Relaxed point defects in LuZnAsO (R-3m)

Each is one defect in a periodic cell, named by the atoms that it adds and removes. Nearby atoms may have rearranged, and its site needn't be the most stable one. Unless it was free, the lattice is the bulk crystal's, which may come from another functional.

As in place of one Lu atom (As15Lu13O14Zn14, charge -4), loosely relaxed in r2SCAN+rVV10:
56
Lattice="-9.6986 -3.3597 0 -7.7589 6.7194 0 -1.9397 -1.1199 -10.1194" pbc="T T T"
O -8.269 2.537 -9.672
O -13.746 -2.327 -9.38
O -9.661 -3.298 -9.268
O -7.912 -0.128 -9.264
O -11.636 -0.034 -9.257
O -15.475 0.119 -9.274
O -13.967 3.098 -9.35
As -10.749 4.76 -9.158
Lu -7.781 -2.293 -8.77
Lu -11.705 -2.233 -8.757
Lu -17.429 1.15 -8.817
Lu -13.572 1.067 -8.77
Lu -9.676 1.096 -8.768
Lu -6.127 1.33 -8.838
As -5.814 -1.054 -6.947
As -11.626 2.223 -6.834
As -9.721 5.605 -6.822
As -13.616 -1.082 -6.681
As -9.751 -1.117 -6.735
As -15.53 2.233 -6.735
As -7.825 2.292 -6.685
Zn -13.535 3.432 -6.077
Zn -9.714 -3.374 -5.873
Zn -7.736 -0.015 -5.941
Zn -3.906 0.002 -5.942
Zn -9.795 3.408 -5.853
Zn -11.68 0.048 -5.815
Zn -5.856 3.375 -5.823
Zn -5.87 -1.13 -4.335
Zn -9.755 -1.148 -4.172
Zn -11.664 2.131 -4.226
Zn -7.807 2.224 -4.17
Zn -3.933 2.229 -4.158
Zn -15.551 2.258 -4.178
Zn -9.769 5.575 -4.109
As -13.569 3.357 -3.384
As -9.75 -3.385 -3.263
As -7.794 -0.028 -3.314
As -3.97 -0.018 -3.315
As -9.755 3.32 -3.29
As -11.689 -0.087 -3.182
As -5.881 3.381 -3.242
Lu -7.745 -2.19 -1.338
Lu -13.61 1.104 -1.333
Lu -9.766 1.059 -1.324
Lu -5.945 1.142 -1.322
Lu -11.683 4.44 -1.304
Lu -7.633 4.458 -1.166
Lu -1.927 1.092 -1.092
O -9.795 5.518 -1.001
O -5.844 -1.077 -0.872
O -11.627 2.154 -0.857
O -7.953 2.181 -0.854
O -4.094 2.197 -0.875
O -15.378 2.408 -0.9
O -9.63 -1.14 -0.841

As in place of one Lu atom (As15Lu13O14Zn14, charge -6), loosely relaxed in r2SCAN+rVV10:
56
Lattice="-9.6986 -3.3597 0 -7.7589 6.7194 0 -1.9397 -1.1199 -10.1194" pbc="T T T"
As -10.917 4.271 -9.808
O -8.188 2.479 -9.614
O -13.727 -2.434 -9.298
O -14.13 2.987 -9.27
O -9.754 -3.372 -9.238
O -7.959 -0.143 -9.231
O -11.575 -0.046 -9.238
O -15.44 0.112 -9.218
Lu -6.155 1.268 -8.9
Lu -7.855 -2.299 -8.785
Lu -17.45 1.092 -8.805
Lu -9.681 1.104 -8.806
Lu -11.691 -2.219 -8.738
Lu -13.537 1.029 -8.746
As -5.817 -1.109 -6.997
As -11.609 2.22 -6.81
As -9.675 5.581 -6.838
As -13.558 -1.092 -6.704
As -9.735 -1.143 -6.716
As -15.577 2.247 -6.697
As -7.816 2.248 -6.658
Zn -3.896 -0.046 -6.05
Zn -13.549 3.391 -6.063
Zn -7.713 -0.053 -5.935
Zn -5.826 3.362 -5.874
Zn -9.76 -3.38 -5.758
Zn -11.631 0.052 -5.789
Zn -9.772 3.41 -5.849
Zn -5.834 -1.148 -4.408
Zn -9.673 5.571 -4.258
Zn -13.485 -1.183 -4.207
Zn -11.606 2.158 -4.187
Zn -9.669 -1.214 -4.128
Zn -7.799 2.247 -4.12
Zn -15.533 2.252 -4.135
As -3.891 -0.077 -3.438
As -5.729 3.299 -3.356
As -13.524 3.38 -3.377
As -7.725 -0.037 -3.334
As -11.594 -0.08 -3.187
As -9.725 3.392 -3.198
As -9.758 -3.432 -3.143
Lu -7.848 -2.264 -1.321
Lu -5.679 0.936 -1.297
Lu -9.673 1.051 -1.316
Lu -13.467 1.22 -1.318
Lu -7.321 4.201 -1.291
Lu -11.581 4.71 -1.055
Lu -2.127 1.099 -1.043
O -6.04 -1.223 -0.873
O -7.792 2.041 -0.891
O -15.295 2.348 -0.881
O -4.076 2.479 -0.934
O -9.63 -1.1 -0.796
O -11.523 2.109 -0.806
O -3.865 0.01 -0.4

As in place of one Lu atom (As15Lu13O14Zn14, charge -3, atomic moments summing to 0.6 μB), loosely relaxed in r2SCAN+rVV10:
56
Lattice="-9.6986 -3.3597 0 -7.7589 6.7194 0 -1.9397 -1.1199 -10.1194" pbc="T T T"
O -14.026 3.071 -9.364
O -9.616 -3.308 -9.255
O -15.531 -0.007 -9.273
O -11.632 -0.025 -9.275
O -7.828 0.02 -9.278
O -3.92 0.428 -9.3
O -9.499 3.226 -9.304
As -10.684 4.932 -9.061
Lu -11.603 -2.27 -8.765
Lu -7.752 -2.24 -8.77
Lu -13.61 1.063 -8.77
Lu -9.737 1.088 -8.764
Lu -17.443 1.205 -8.769
Lu -5.887 1.157 -8.767
As -5.797 -1.118 -6.895
As -11.644 2.238 -6.86
As -13.581 -1.11 -6.751
As -9.703 -1.127 -6.755
As -7.771 2.251 -6.794
As -15.538 2.235 -6.721
As -9.66 5.626 -6.694
Zn -13.546 3.386 -6.021
Zn -11.642 0.044 -5.886
Zn -7.704 -0.015 -5.942
Zn -3.894 -0.011 -5.921
Zn -9.742 3.364 -5.926
Zn -5.833 3.354 -5.863
Zn -9.694 -3.347 -5.797
Zn -5.845 -1.141 -4.297
Zn -11.658 2.163 -4.265
Zn -13.621 -1.121 -4.194
Zn -9.725 -1.112 -4.191
Zn -15.534 2.233 -4.172
Zn -7.796 2.216 -4.229
Zn -9.68 5.631 -4.106
As -7.765 -0.016 -3.321
As -3.938 0.003 -3.328
As -13.569 3.344 -3.348
As -9.734 3.327 -3.35
As -5.879 3.366 -3.264
As -9.665 -3.325 -3.194
As -11.67 -0.057 -3.248
Lu -7.754 -2.233 -1.322
Lu -1.893 1.016 -1.263
Lu -13.589 1.085 -1.343
Lu -9.701 1.097 -1.349
Lu -5.868 1.135 -1.35
Lu -11.733 4.412 -1.328
Lu -7.839 4.547 -1.349
O -9.888 5.453 -1.133
O -5.861 -1.043 -0.858
O -11.627 2.107 -0.851
O -9.611 -1.089 -0.835
O -7.816 2.221 -0.835
O -3.998 2.238 -0.83
O -15.422 2.277 -0.828

As in place of one Zn atom (As15Lu14O14Zn13, charge +1), loosely relaxed in r2SCAN+rVV10:
56
Lattice="-9.6986 -3.3597 0 -7.7589 6.7194 0 -1.9397 -1.1199 -10.1194" pbc="T T T"
O -9.67 -3.335 -9.282
O -15.514 0.004 -9.292
O -11.642 -0.002 -9.276
O -7.765 0.005 -9.271
O -3.901 0.023 -9.294
O -9.69 3.336 -9.284
O -13.571 3.362 -9.276
Lu -11.639 -2.253 -8.772
Lu -17.459 1.12 -8.776
Lu -13.584 1.115 -8.762
Lu -9.697 1.106 -8.752
Lu -5.825 1.129 -8.768
Lu -11.627 4.487 -8.776
Lu -7.747 -2.24 -8.746
As -9.698 5.601 -6.943
As -13.568 -1.107 -6.815
As -9.697 -1.115 -6.81
As -5.825 -1.122 -6.817
As -15.502 2.224 -6.812
As -11.647 2.235 -6.81
As -7.746 2.231 -6.812
Zn -9.691 -3.362 -6.008
Zn -3.877 0.007 -6.01
Zn -9.692 3.363 -6.022
Zn -11.627 0.007 -5.917
Zn -7.758 -0.002 -5.917
Zn -13.578 3.369 -5.923
Zn -5.811 3.353 -5.917
Zn -13.539 -1.092 -4.253
Zn -7.738 2.25 -4.255
Zn -9.713 -1.111 -4.248
Zn -5.844 -1.128 -4.244
Zn -15.509 2.193 -4.244
Zn -11.67 2.264 -4.245
As -9.714 5.574 -4.108
As -9.651 -3.342 -3.288
As -11.624 0.031 -3.306
As -7.769 0.011 -3.317
As -3.923 0.029 -3.289
As -9.693 3.314 -3.256
As -5.804 3.333 -3.304
As -13.601 3.374 -3.311
Lu -13.574 1.124 -1.351
Lu -7.725 -2.224 -1.321
Lu -9.698 1.093 -1.316
Lu -5.837 1.129 -1.316
Lu -1.947 1.144 -1.33
Lu -11.651 4.471 -1.314
Lu -7.736 4.469 -1.32
O -9.69 -1.131 -0.83
O -5.804 -1.116 -0.814
O -15.51 2.247 -0.83
O -11.633 2.239 -0.824
O -7.761 2.226 -0.819
O -3.895 2.241 -0.83
O -9.694 5.601 -0.829

Lu in place of one O atom (As14Lu15O13Zn14, charge +1, atomic moments summing to 1.1 μB), loosely relaxed in r2SCAN+rVV10:
56
Lattice="-9.6986 -3.3597 0 -7.7589 6.7194 0 -1.9397 -1.1199 -10.1194" pbc="T T T"
O -9.753 -3.344 -9.244
O -15.495 -0.002 -9.24
O -7.729 -0.032 -9.239
O -11.619 0.051 -9.246
O -3.901 0.183 -9.233
O -9.441 3.226 -9.225
O -13.784 3.279 -9.201
Lu -11.763 4.507 -8.947
Lu -11.626 -2.167 -8.72
Lu -7.842 -2.228 -8.693
Lu -17.378 1.131 -8.716
Lu -13.574 1.078 -8.707
Lu -9.67 1.073 -8.703
Lu -5.867 1.147 -8.707
As -9.76 5.571 -7.043
As -11.668 2.275 -6.887
As -13.574 -1.106 -6.761
As -9.714 -1.096 -6.761
As -5.839 -1.128 -6.836
As -15.525 2.226 -6.751
As -7.733 2.211 -6.747
Zn -9.699 3.33 -6.075
Zn -9.734 -3.361 -6.043
Zn -3.913 0.002 -6.015
Zn -7.747 -0.014 -5.858
Zn -11.646 0.068 -5.936
Zn -13.583 3.38 -5.933
Zn -5.817 3.354 -5.879
Zn -9.71 5.567 -4.713
Zn -11.697 2.277 -4.301
Zn -13.489 -1.125 -4.223
Zn -9.682 -1.077 -4.209
Zn -5.867 -1.127 -4.242
Zn -15.521 2.171 -4.217
Zn -7.702 2.205 -4.195
As -9.713 -3.36 -3.412
As -3.867 -0.05 -3.383
As -9.702 3.346 -3.447
As -13.635 3.358 -3.355
As -7.754 -0.004 -3.274
As -11.604 0.081 -3.348
As -5.736 3.293 -3.309
Lu -9.663 5.553 -2.119
Lu -7.875 -2.231 -1.303
Lu -5.758 1.028 -1.299
Lu -13.551 1.129 -1.331
Lu -9.639 1.225 -1.309
Lu -11.649 -1.775 -1.22
Lu -7.309 4.238 -1.193
Lu -12.061 4.267 -1.193
O -5.988 -1.143 -0.779
O -9.662 -0.96 -0.792
O -11.656 2.143 -0.787
O -7.655 2.109 -0.788
O -15.364 2.291 -0.798
O -3.959 2.329 -0.792

Lu in place of one O atom (As14Lu15O13Zn14, charge +3, atomic moments summing to 1.1 μB), loosely relaxed in r2SCAN+rVV10:
56
Lattice="-9.6986 -3.3597 0 -7.7589 6.7194 0 -1.9397 -1.1199 -10.1194" pbc="T T T"
O -3.882 -0.078 -9.438
O -9.605 3.301 -9.26
O -9.773 -3.359 -9.243
O -15.495 -0.023 -9.236
O -7.713 -0.042 -9.241
O -11.608 0.053 -9.232
O -13.682 3.306 -9.25
Lu -11.633 -2.217 -8.75
Lu -5.833 1.086 -8.756
Lu -11.686 4.414 -8.773
Lu -7.816 -2.238 -8.695
Lu -17.394 1.12 -8.714
Lu -13.572 1.069 -8.719
Lu -9.664 1.084 -8.697
As -9.723 5.577 -6.946
As -13.567 -1.155 -6.815
As -9.701 -1.123 -6.757
As -5.833 -1.128 -6.804
As -15.523 2.214 -6.768
As -7.742 2.213 -6.77
As -11.652 2.266 -6.818
Zn -9.701 -3.36 -6.001
Zn -11.645 0.035 -5.996
Zn -3.907 -0.016 -6.001
Zn -9.68 3.333 -6.01
Zn -7.754 -0.001 -5.864
Zn -5.799 3.327 -5.939
Zn -13.601 3.372 -5.941
Zn -9.711 5.62 -4.615
Zn -13.483 -1.124 -4.27
Zn -11.691 2.367 -4.28
Zn -9.68 -1.081 -4.213
Zn -5.87 -1.099 -4.225
Zn -15.553 2.163 -4.244
Zn -7.728 2.241 -4.214
As -11.609 0.148 -3.426
As -5.727 3.287 -3.362
As -13.686 3.368 -3.367
As -9.735 -3.362 -3.3
As -7.773 0.029 -3.287
As -3.862 -0.022 -3.309
As -9.697 3.415 -3.308
Lu -9.704 5.617 -1.987
Lu -11.641 -1.633 -1.392
Lu -7.861 -2.215 -1.297
Lu -5.791 1.039 -1.3
Lu -13.569 1.137 -1.32
Lu -9.625 1.22 -1.289
Lu -12.143 4.222 -1.24
Lu -7.246 4.218 -1.236
O -5.991 -1.141 -0.77
O -9.674 -0.947 -0.812
O -11.649 2.135 -0.795
O -7.657 2.126 -0.773
O -15.376 2.283 -0.785
O -3.945 2.335 -0.827

Lu in place of one O atom (As14Lu15O13Zn14, charge +5), loosely relaxed in r2SCAN+rVV10:
56
Lattice="-9.6986 -3.3597 0 -7.7589 6.7194 0 -1.9397 -1.1199 -10.1194" pbc="T T T"
O -3.826 -0.542 -9.759
O -10.11 3.576 -9.741
O -13.138 3.653 -9.744
O -9.776 -3.358 -9.28
O -7.757 -0.057 -9.258
O -11.591 0.064 -9.26
O -15.512 -0.003 -9.239
Lu -11.561 -2.2 -8.757
Lu -9.708 1.085 -8.763
Lu -17.409 1.18 -8.784
Lu -7.834 -2.198 -8.747
Lu -13.546 1.006 -8.746
Lu -5.957 1.148 -8.74
Lu -11.664 4.525 -8.216
As -13.574 -1.259 -6.9
As -15.524 2.234 -6.89
As -7.846 2.297 -6.854
As -9.685 -1.129 -6.764
As -11.625 2.218 -6.764
As -5.886 -1.037 -6.706
As -9.625 5.643 -6.748
Zn -5.791 3.31 -6.118
Zn -11.675 -0.038 -6.02
Zn -13.628 3.372 -6.01
Zn -9.629 -3.327 -5.86
Zn -9.707 3.402 -5.851
Zn -3.866 -0.063 -5.826
Zn -7.834 0.1 -5.848
Zn -13.392 -1.253 -4.283
Zn -15.654 2.115 -4.304
Zn -9.679 5.608 -4.269
Zn -7.814 2.276 -4.194
Zn -11.66 2.424 -4.231
Zn -9.678 -1.167 -4.141
Zn -5.817 -1.062 -4.12
As -5.663 3.2 -3.559
As -11.606 0.176 -3.49
As -13.786 3.319 -3.481
As -7.78 0.042 -3.308
As -9.776 -3.43 -3.109
As -3.767 -0.071 -3.084
As -9.699 3.484 -3.109
Lu -7.184 4.164 -1.579
Lu -11.643 -1.632 -1.53
Lu -12.192 4.171 -1.546
Lu -7.886 -2.215 -1.343
Lu -5.77 1.002 -1.331
Lu -13.559 1.113 -1.333
Lu -9.618 1.229 -1.337
Lu -9.664 5.556 -0.94
O -5.972 -1.213 -0.799
O -9.714 -0.933 -0.806
O -15.39 2.208 -0.832
O -11.7 2.163 -0.805
O -7.597 2.168 -0.817
O -3.921 2.331 -0.803

Lu in place of one O atom (As14Lu15O13Zn14, charge -1, atomic moments summing to 1.2 μB), loosely relaxed in r2SCAN+rVV10:
56
Lattice="-9.6986 -3.3597 0 -7.7589 6.7194 0 -1.9397 -1.1199 -10.1194" pbc="T T T"
O -11.658 -0.007 -9.263
O -8.426 2.643 -9.309
O -9.806 -3.301 -9.243
O -7.739 -0.134 -9.246
O -15.39 0.072 -9.248
O -4.07 0.264 -9.241
O -13.852 3.334 -9.241
Lu -12.029 4.72 -8.906
Lu -11.733 -2.202 -8.759
Lu -13.523 1.135 -8.763
Lu -7.906 -2.255 -8.712
Lu -9.649 0.965 -8.721
Lu -17.282 1.166 -8.73
Lu -6.043 1.272 -8.75
As -9.783 5.53 -7.069
As -11.637 2.327 -7.008
As -13.602 -1.109 -6.761
As -9.771 -1.107 -6.77
As -5.9 -1.044 -6.799
As -15.508 2.23 -6.76
As -7.743 2.196 -6.6
Zn -9.774 -3.388 -6.076
Zn -11.696 0.127 -5.988
Zn -9.708 3.333 -6.033
Zn -13.563 3.426 -5.99
Zn -3.903 -0.011 -5.942
Zn -7.82 -0.043 -5.778
Zn -5.813 3.365 -5.829
Zn -9.73 5.565 -4.637
Zn -11.678 2.327 -4.384
Zn -13.483 -1.173 -4.203
Zn -9.722 -1.08 -4.203
Zn -5.787 -1.079 -4.189
Zn -15.555 2.181 -4.204
Zn -7.72 2.209 -4.098
As -9.731 -3.344 -3.47
As -11.615 0.136 -3.392
As -13.631 3.36 -3.418
As -9.733 3.374 -3.426
As -3.765 -0.066 -3.273
As -7.763 -0.044 -3.251
As -5.715 3.307 -3.292
Lu -9.468 5.499 -1.898
Lu -13.509 1.187 -1.35
Lu -7.969 -2.247 -1.303
Lu -11.78 -1.744 -1.26
Lu -5.774 0.987 -1.321
Lu -9.671 1.211 -1.327
Lu -12.095 4.344 -1.259
Lu -7.153 4.137 -1.072
O -6.058 -1.167 -0.808
O -9.75 -0.979 -0.817
O -7.689 1.995 -0.813
O -11.631 2.214 -0.834
O -15.278 2.361 -0.818
O -4.076 2.396 -0.819

Lu in place of one O atom (As14Lu15O13Zn14, charge -3, atomic moments summing to 1.3 μB), loosely relaxed in r2SCAN+rVV10:
56
Lattice="-9.6986 -3.3597 0 -7.7589 6.7194 0 -1.9397 -1.1199 -10.1194" pbc="T T T"
O -15.484 -0.165 -9.254
O -7.779 0.023 -9.261
O -11.559 0.06 -9.258
O -14.984 2.547 -9.323
O -9.847 -3.289 -9.243
O -3.791 0.243 -9.245
O -9.264 3.36 -9.194
Lu -11.373 4.64 -8.988
Lu -13.57 0.981 -8.754
Lu -5.847 1.026 -8.778
Lu -9.674 1.204 -8.781
Lu -17.127 1.266 -8.763
Lu -7.931 -2.185 -8.726
Lu -11.607 -2.104 -8.748
As -5.781 -1.2 -6.981
As -11.702 2.343 -7.034
As -9.623 5.629 -6.926
As -13.57 -1.102 -6.784
As -9.7 -1.036 -6.784
As -7.693 2.225 -6.796
As -15.575 2.298 -6.548
Zn -9.7 3.328 -6.07
Zn -3.897 -0.034 -6.004
Zn -11.633 0.155 -5.984
Zn -7.661 -0.032 -5.936
Zn -13.566 3.377 -5.92
Zn -5.8 3.38 -5.858
Zn -9.753 -3.239 -5.767
Zn -9.724 5.562 -4.538
Zn -11.608 2.353 -4.367
Zn -5.784 -1.112 -4.293
Zn -7.702 2.167 -4.266
Zn -13.446 -1.121 -4.24
Zn -9.7 -1.184 -4.133
Zn -15.601 2.209 -4.053
As -9.617 3.342 -3.462
As -7.731 -0.049 -3.352
As -3.846 0.001 -3.392
As -11.572 0.132 -3.413
As -13.584 3.363 -3.372
As -5.736 3.252 -3.311
As -9.822 -3.405 -3.143
Lu -9.888 5.408 -1.801
Lu -13.54 1.042 -1.352
Lu -7.939 -2.204 -1.322
Lu -11.573 -1.809 -1.283
Lu -5.709 1.009 -1.326
Lu -9.604 1.354 -1.324
Lu -7.262 4.353 -1.199
Lu -12.234 4.163 -1.012
O -3.911 2.268 -0.853
O -6.121 -1.077 -0.821
O -9.624 -0.862 -0.826
O -11.664 1.984 -0.836
O -7.598 2.165 -0.839
O -15.232 2.371 -0.835

Lu in place of one O atom (As14Lu15O13Zn14, charge +2, atomic moments summing to 1.7 μB), loosely relaxed in r2SCAN+rVV10:
56
Lattice="-9.6986 -3.3597 0 -7.7589 6.7194 0 -1.9397 -1.1199 -10.1194" pbc="T T T"
O -3.893 0.109 -9.27
O -13.71 3.313 -9.252
O -9.543 3.285 -9.258
O -9.761 -3.35 -9.246
O -15.497 -0.006 -9.238
O -7.725 -0.038 -9.239
O -11.613 0.065 -9.24
Lu -11.697 4.477 -8.907
Lu -11.622 -2.174 -8.719
Lu -7.822 -2.233 -8.7
Lu -17.393 1.131 -8.721
Lu -13.569 1.083 -8.712
Lu -9.67 1.092 -8.704
Lu -5.855 1.13 -8.712
As -9.742 5.581 -6.997
As -11.657 2.283 -6.855
As -13.563 -1.118 -6.777
As -9.7 -1.108 -6.757
As -5.822 -1.132 -6.821
As -15.526 2.224 -6.772
As -7.744 2.218 -6.763
Zn -9.721 -3.361 -6.021
Zn -3.905 0.002 -6.004
Zn -11.635 0.062 -5.956
Zn -9.69 3.341 -6.036
Zn -7.741 -0.009 -5.867
Zn -5.81 3.344 -5.92
Zn -13.594 3.372 -5.939
Zn -9.719 5.578 -4.664
Zn -11.7 2.301 -4.286
Zn -13.483 -1.125 -4.244
Zn -9.684 -1.085 -4.206
Zn -5.864 -1.127 -4.232
Zn -15.548 2.159 -4.239
Zn -7.716 2.207 -4.208
As -9.729 -3.375 -3.359
As -11.608 0.093 -3.366
As -13.669 3.348 -3.36
As -9.701 3.367 -3.381
As -7.759 0.001 -3.283
As -3.868 -0.037 -3.342
As -5.737 3.283 -3.339
Lu -9.689 5.58 -2.046
Lu -7.875 -2.223 -1.302
Lu -11.64 -1.725 -1.257
Lu -5.776 1.024 -1.301
Lu -13.564 1.116 -1.328
Lu -9.631 1.224 -1.304
Lu -12.102 4.225 -1.245
Lu -7.286 4.226 -1.239
O -5.987 -1.153 -0.781
O -9.662 -0.948 -0.791
O -11.665 2.132 -0.791
O -7.648 2.12 -0.785
O -15.372 2.279 -0.797
O -3.961 2.323 -0.796

Lu in place of one O atom (As14Lu15O13Zn14, charge +4, atomic moments summing to 0.7 μB), loosely relaxed in r2SCAN+rVV10:
56
Lattice="-9.6986 -3.3597 0 -7.7589 6.7194 0 -1.9397 -1.1199 -10.1194" pbc="T T T"
O -12.986 3.867 -9.91
O -9.956 3.854 -9.742
O -3.724 -0.303 -9.608
O -9.827 -3.388 -9.289
O -15.552 -0.066 -9.239
O -7.776 -0.097 -9.236
O -11.631 -0.024 -9.243
Lu -11.682 -2.315 -8.813
Lu -17.51 1.152 -8.83
Lu -7.939 -2.225 -8.699
Lu -13.593 0.866 -8.677
Lu -9.725 0.93 -8.674
Lu -5.964 1.107 -8.727
Lu -11.619 4.574 -8.34
As -13.597 -1.299 -6.852
As -15.534 2.187 -6.94
As -7.88 2.255 -6.852
As -11.642 2.219 -6.844
As -9.738 -1.181 -6.741
As -5.896 -1.085 -6.749
As -9.641 5.625 -6.711
Zn -5.831 3.273 -6.098
Zn -11.71 -0.026 -6.009
Zn -13.642 3.341 -6.039
Zn -7.841 0.045 -5.86
Zn -9.734 3.384 -5.85
Zn -9.617 -3.379 -5.843
Zn -3.897 -0.108 -5.79
Zn -15.593 2.13 -4.32
Zn -11.627 2.444 -4.263
Zn -9.678 5.609 -4.256
Zn -13.396 -1.23 -4.248
Zn -7.808 2.282 -4.199
Zn -9.676 -1.138 -4.122
Zn -5.799 -1.057 -4.149
As -11.595 0.201 -3.497
As -5.671 3.225 -3.542
As -13.725 3.339 -3.485
As -7.76 0.053 -3.308
As -9.714 -3.413 -3.193
As -3.77 -0.036 -3.103
As -9.676 3.482 -3.089
Lu -11.683 -1.552 -1.47
Lu -7.188 4.133 -1.52
Lu -12.128 4.199 -1.487
Lu -7.868 -2.227 -1.361
Lu -5.779 0.977 -1.307
Lu -13.549 1.12 -1.333
Lu -9.628 1.231 -1.307
Lu -9.551 5.696 -1.143
O -9.668 -0.937 -0.859
O -15.348 2.22 -0.871
O -5.973 -1.237 -0.763
O -3.994 2.316 -0.794
O -11.71 2.191 -0.738
O -7.623 2.168 -0.74

Lu in place of one O atom (As14Lu15O13Zn14, charge -2, atomic moments summing to 0.7 μB), loosely relaxed in r2SCAN+rVV10:
56
Lattice="-9.6986 -3.3597 0 -7.7589 6.7194 0 -1.9397 -1.1199 -10.1194" pbc="T T T"
O -11.661 -0.011 -9.255
O -8.342 2.593 -9.341
O -9.793 -3.292 -9.24
O -7.751 -0.147 -9.246
O -15.389 0.08 -9.242
O -4.093 0.322 -9.214
O -13.863 3.33 -9.232
Lu -11.981 4.707 -8.949
Lu -11.738 -2.211 -8.762
Lu -13.516 1.144 -8.767
Lu -17.299 1.171 -8.753
Lu -6.091 1.293 -8.756
Lu -7.902 -2.258 -8.721
Lu -9.675 0.976 -8.734
As -9.789 5.516 -7.09
As -11.638 2.324 -7.004
As -9.774 -1.099 -6.782
As -5.888 -1.051 -6.821
As -15.516 2.22 -6.766
As -13.604 -1.102 -6.747
As -7.767 2.197 -6.58
Zn -9.784 -3.389 -6.098
Zn -3.897 -0.011 -5.952
Zn -11.697 0.132 -5.972
Zn -9.729 3.343 -6.001
Zn -13.57 3.423 -5.993
Zn -7.809 -0.061 -5.787
Zn -5.827 3.357 -5.82
Zn -9.726 5.575 -4.645
Zn -11.675 2.324 -4.379
Zn -13.488 -1.162 -4.19
Zn -9.729 -1.073 -4.213
Zn -5.771 -1.078 -4.208
Zn -15.544 2.188 -4.204
Zn -7.737 2.202 -4.074
As -9.723 -3.338 -3.498
As -11.612 0.137 -3.376
As -13.62 3.366 -3.419
As -9.737 3.391 -3.399
As -7.758 -0.06 -3.254
As -3.756 -0.058 -3.279
As -5.733 3.314 -3.282
Lu -9.444 5.53 -1.891
Lu -8.004 -2.272 -1.294
Lu -5.766 0.963 -1.316
Lu -13.515 1.164 -1.348
Lu -9.673 1.251 -1.32
Lu -11.756 -1.735 -1.221
Lu -12.053 4.333 -1.249
Lu -7.194 4.138 -1.051
O -6.046 -1.191 -0.815
O -9.743 -0.944 -0.815
O -7.67 1.969 -0.825
O -11.655 2.203 -0.834
O -15.254 2.36 -0.829
O -4.096 2.38 -0.82

Lu in place of one As atom (As13Lu15O14Zn14, charge +2), loosely relaxed in r2SCAN+rVV10:
56
Lattice="-9.6986 -3.3597 0 -7.7589 6.7194 0 -1.9397 -1.1199 -10.1194" pbc="T T T"
O -9.673 -3.323 -9.389
O -13.911 3.162 -9.435
O -15.457 -0.05 -9.307
O -7.719 0.011 -9.254
O -11.571 0.076 -9.301
O -9.738 3.945 -9.153
O -3.507 -0.241 -9.149
Lu -12.166 4.193 -9.032
Lu -11.473 -2.079 -8.855
Lu -17.239 1.2 -8.859
Lu -7.846 -2.23 -8.833
Lu -13.594 1.019 -8.807
Lu -9.636 1.055 -8.679
Lu -5.83 1.146 -8.707
Lu -10.322 5.286 -7.49
As -11.512 2.436 -6.856
As -13.399 -1.186 -6.817
As -9.617 -1.165 -6.771
As -5.617 -1.066 -6.837
As -15.493 2.228 -6.787
As -7.785 2.395 -6.824
Zn -10.055 -3.616 -6.4
Zn -15.401 -0.044 -5.921
Zn -11.525 0.11 -5.924
Zn -7.684 0.062 -5.939
Zn -13.586 3.39 -5.947
Zn -3.873 0.123 -5.578
Zn -9.605 3.366 -5.594
Zn -9.745 5.606 -4.475
Zn -15.665 2.258 -4.269
Zn -9.672 -1.239 -4.217
Zn -13.557 -1.07 -4.12
Zn -5.795 -1.102 -4.112
Zn -11.606 2.252 -4.125
Zn -7.738 2.253 -4.128
As -11.57 -0.005 -3.371
As -7.77 0.011 -3.371
As -13.637 3.319 -3.414
As -9.8 -3.416 -3.296
As -5.813 3.391 -3.317
As -3.849 0.028 -3.197
As -9.668 3.426 -3.201
Lu -7.783 -2.223 -1.461
Lu -11.812 4.4 -1.537
Lu -13.514 1.044 -1.401
Lu -9.663 1.191 -1.382
Lu -1.844 1.068 -1.281
Lu -5.793 1.174 -1.329
Lu -7.728 4.602 -1.259
O -9.676 -1.036 -0.879
O -5.889 -1.049 -0.898
O -11.626 2.141 -0.876
O -15.407 2.22 -0.88
O -9.89 5.5 -0.929
O -3.737 2.172 -0.736
O -7.679 2.407 -0.714

Lu in place of one As atom (As13Lu15O14Zn14, charge +4), relaxed in r2SCAN+rVV10:
56
Lattice="-9.6986 -3.3597 0 -7.7589 6.7194 0 -1.9397 -1.1199 -10.1194" pbc="T T T"
O -15.331 -0.15 -9.357
O -11.592 0.244 -9.365
O -13.823 3.275 -9.358
O -7.746 -0.012 -9.225
O -10.126 -3.584 -9.097
O -3.501 -0.211 -9.118
O -9.695 3.873 -9.11
Lu -11.632 -1.804 -8.908
Lu -17.091 0.901 -8.873
Lu -12.037 4.276 -8.891
Lu -13.574 1.121 -8.827
Lu -7.819 -2.214 -8.704
Lu -9.635 1.128 -8.698
Lu -5.799 1.053 -8.715
Lu -9.728 5.622 -7.799
As -13.457 -1.19 -6.823
As -9.748 -1.204 -6.791
As -5.738 -1.1 -6.802
As -15.593 2.159 -6.79
As -7.806 2.297 -6.811
As -11.576 2.369 -6.822
Zn -7.776 0 -5.887
Zn -11.608 0.093 -5.889
Zn -13.632 3.345 -5.897
Zn -5.754 3.255 -5.875
Zn -9.723 -3.419 -5.761
Zn -9.663 3.453 -5.777
Zn -3.854 0.009 -5.743
Zn -9.71 5.629 -4.517
Zn -13.547 -1.117 -4.158
Zn -7.787 2.245 -4.152
Zn -11.621 2.284 -4.156
Zn -9.671 -1.158 -4.113
Zn -5.796 -1.098 -4.132
Zn -15.557 2.184 -4.132
As -11.593 0.016 -3.364
As -13.632 3.358 -3.364
As -9.759 -3.404 -3.272
As -7.745 0.009 -3.334
As -3.814 -0.007 -3.291
As -5.814 3.312 -3.313
As -9.679 3.485 -3.315
Lu -13.48 1.035 -1.454
Lu -9.664 1.274 -1.462
Lu -11.774 4.434 -1.456
Lu -7.846 -2.268 -1.301
Lu -5.818 1.127 -1.295
Lu -1.88 1.063 -1.303
Lu -7.741 4.576 -1.275
O -9.698 -0.963 -0.883
O -15.378 2.174 -0.858
O -11.634 2.24 -0.898
O -9.842 5.514 -0.856
O -3.766 2.072 -0.752
O -6.049 -1.137 -0.741
O -7.657 2.423 -0.738
